Relaxed structures: I41/amd Sn(101) on P63/mmc AlTi4N3(0001)

3 cells of Sn(101) on 8 of AlTi4N3(0001), with [010] along [11-20]; the film is strained by +3.5% and +2.1% in the plane and −2.4% along its normal. The learned potential PET-MAD placed the film on the substrate, for up to three pairs of terminations. DFT then relaxed up to 6 Å on each side of the interface, with the rest of the substrate held and the rest of the film rigid, and the same atoms of each slab alone.

The interface (Al8N24Sn30Ti32), relaxed in r2SCAN+rVV10:
94
Lattice="-5.957 0 0 2.9785 -10.3178 0 0 0 35.84" pbc="T T F"
Al -1.493 -9.463 6.634
Al 1.485 -9.463 6.634
Al -2.982 -6.883 6.634
Al -0.004 -6.883 6.634
Al -4.472 -4.304 6.634
Al -1.493 -4.304 6.634
Al -2.982 -1.724 6.634
Al -0.004 -1.724 6.634
Ti -1.493 -7.74 8.855
Ti 1.485 -7.74 8.855
Ti -2.983 -5.16 8.855
Ti -0.004 -5.16 8.855
Ti -4.472 -2.581 8.855
Ti -1.493 -2.581 8.855
Ti -2.983 -0.001 8.855
Ti -0.004 -0.001 8.855
N -2.982 -8.599 10.008
N -0.004 -8.599 10.008
N -1.493 -6.019 10.008
N 1.486 -6.019 10.008
N -2.982 -3.44 10.008
N -0.004 -3.44 10.008
N -4.471 -0.861 10.008
N -1.493 -0.861 10.008
Ti -1.496 -9.459 11.204
Ti 1.482 -9.459 11.204
Ti -2.985 -6.88 11.204
Ti -0.007 -6.88 11.204
Ti -4.474 -4.3 11.204
Ti -1.496 -4.3 11.204
Ti -2.985 -1.721 11.204
Ti -0.007 -1.721 11.204
N -1.492 -7.736 12.447
N 1.486 -7.738 12.448
N -2.984 -5.158 12.45
N -0.004 -5.16 12.45
N -2.98 -0.002 12.45
N -4.472 -2.58 12.453
N -1.494 -2.579 12.453
N -0.004 -0.002 12.45
Ti -2.977 -8.595 13.711
Ti -0.004 -8.594 13.714
Ti -1.493 -6.012 13.703
Ti 1.485 -6.018 13.707
Ti -2.982 -3.439 13.715
Ti -0.001 -3.433 13.717
Ti -4.468 -0.863 13.713
Ti -1.489 -0.871 13.71
N -1.48 -9.449 14.923
N 1.494 -9.446 14.893
N -2.983 -6.884 14.899
N -0.007 -6.893 14.904
N -4.471 -4.302 14.935
N -1.492 -4.295 14.942
N -2.981 -1.714 14.934
N -0.004 -1.717 14.936
Ti -2.968 -10.304 16.01
Ti 0.019 -10.302 16.03
Ti -2.985 -5.172 16.034
Ti -0.001 -5.187 16.021
Ti -1.5 -7.722 16.071
Ti 1.488 -7.735 16.093
Ti -4.47 -2.583 16.071
Ti -1.499 -2.59 16.072
Sn -4.442 -0.595 18.338
Sn 1.56 -9.864 18.401
Sn -3.013 -6.766 18.413
Sn -0.059 -3.494 18.375
Sn -0.075 -6.988 18.46
Sn -3.012 -3.553 18.452
Sn -3.17 -8.683 20.93
Sn -0.134 -5.257 20.881
Sn -3.244 -1.708 20.886
Sn -0.188 -9 21.44
Sn -3.13 -5.627 21.413
Sn -0.242 -2.193 21.484
Sn 2.749 -10.252 23.558
Sn -0.229 -6.813 23.558
Sn -3.208 -3.374 23.558
Sn -3.207 -7.233 24.209
Sn -0.229 -3.793 24.209
Sn -3.207 -0.354 24.209
Sn -0.235 -8.498 26.422
Sn -3.214 -5.059 26.422
Sn -0.235 -1.62 26.422
Sn -3.212 -8.841 26.87
Sn -0.234 -5.401 26.87
Sn -3.212 -1.962 26.87
Sn -0.237 -10.112 29.054
Sn -3.215 -6.673 29.054
Sn -0.237 -3.233 29.054
Sn -0.238 -7.164 29.377
Sn -3.216 -3.725 29.377
Sn -0.238 -0.286 29.377

The strained slab of I41/amd Sn(101) alone (Sn30), relaxed in r2SCAN+rVV10:
30
Lattice="-5.957 0 0 2.9785 -10.3178 0 0 0 24" pbc="T T F"
Sn -0.085 -10.255 6.546
Sn -3.063 -6.816 6.546
Sn -0.085 -3.376 6.546
Sn -0.09 -7.286 6.753
Sn -3.068 -3.847 6.753
Sn -0.09 -0.408 6.753
Sn -3.058 -8.694 8.993
Sn -0.079 -5.255 8.993
Sn -3.058 -1.816 8.993
Sn -0.088 -8.961 9.459
Sn -3.067 -5.522 9.459
Sn -0.088 -2.082 9.459
Sn 2.866 -10.21 11.672
Sn -0.113 -6.771 11.672
Sn -3.091 -3.332 11.672
Sn -3.091 -7.191 12.323
Sn -0.112 -3.752 12.323
Sn -3.091 -0.312 12.323
Sn -0.119 -8.457 14.536
Sn -3.097 -5.017 14.536
Sn -0.119 -1.578 14.536
Sn -3.096 -8.799 14.985
Sn -0.118 -5.359 14.985
Sn -3.096 -1.92 14.985
Sn -0.12 -10.07 17.168
Sn -3.099 -6.631 17.168
Sn -0.12 -3.192 17.168
Sn -0.121 -7.122 17.491
Sn -3.1 -3.683 17.491
Sn -0.121 -0.244 17.491
